Relaxed surfaces of Ti2Nb4N3FCl5 (Cm)

Miller indices refer to the conventional cell with roughly a = 5.6 Å, b = 10.1 Å, c = 8.5 Å, beta = 90.5°. A slab's termination, or an adsorbate's site, needn't be the most stable one. Unless it was free, the lattice is the bulk crystal's, which may come from another functional.

A (001) slab (10 Cl, 2 F, 6 N, 8 Nb and 4 Ti atoms), relaxed in r2SCAN+D4 with the first 12 atoms held:
30
Lattice="5.6701 0 0 2.8351 5.0429 0 0 0 28.8379" pbc="T T F"
Ti 1.761 0 11.106
Nb 4.714 1.73 11.124
Nb 1.879 3.313 11.124
F 3.76 0 12.235
Cl 0.944 1.638 12.899
Cl 3.779 3.405 12.899
Cl 4.552 1.651 15.939
Cl 7.387 3.392 15.939
Cl 1.743 0 16.05
Ti 3.76 0 17.72
Nb 6.421 1.765 17.724
Nb 3.586 3.278 17.724
Cl 4.619 1.656 7.382
Cl 7.454 3.387 7.382
Cl 1.806 0 7.495
Ti 3.823 0 9.161
Nb 6.487 1.767 9.169
Nb 3.652 3.276 9.169
N 5.624 0 10.139
N 2.768 1.5 10.141
N 5.603 3.543 10.141
N 5.559 0 18.699
N 2.702 1.5 18.696
N 5.537 3.543 18.696
Ti 1.699 0 19.665
Nb 4.648 1.733 19.678
Nb 7.483 3.31 19.678
F 3.692 0 20.783
Cl 6.547 1.641 21.46
Cl 3.712 3.402 21.46
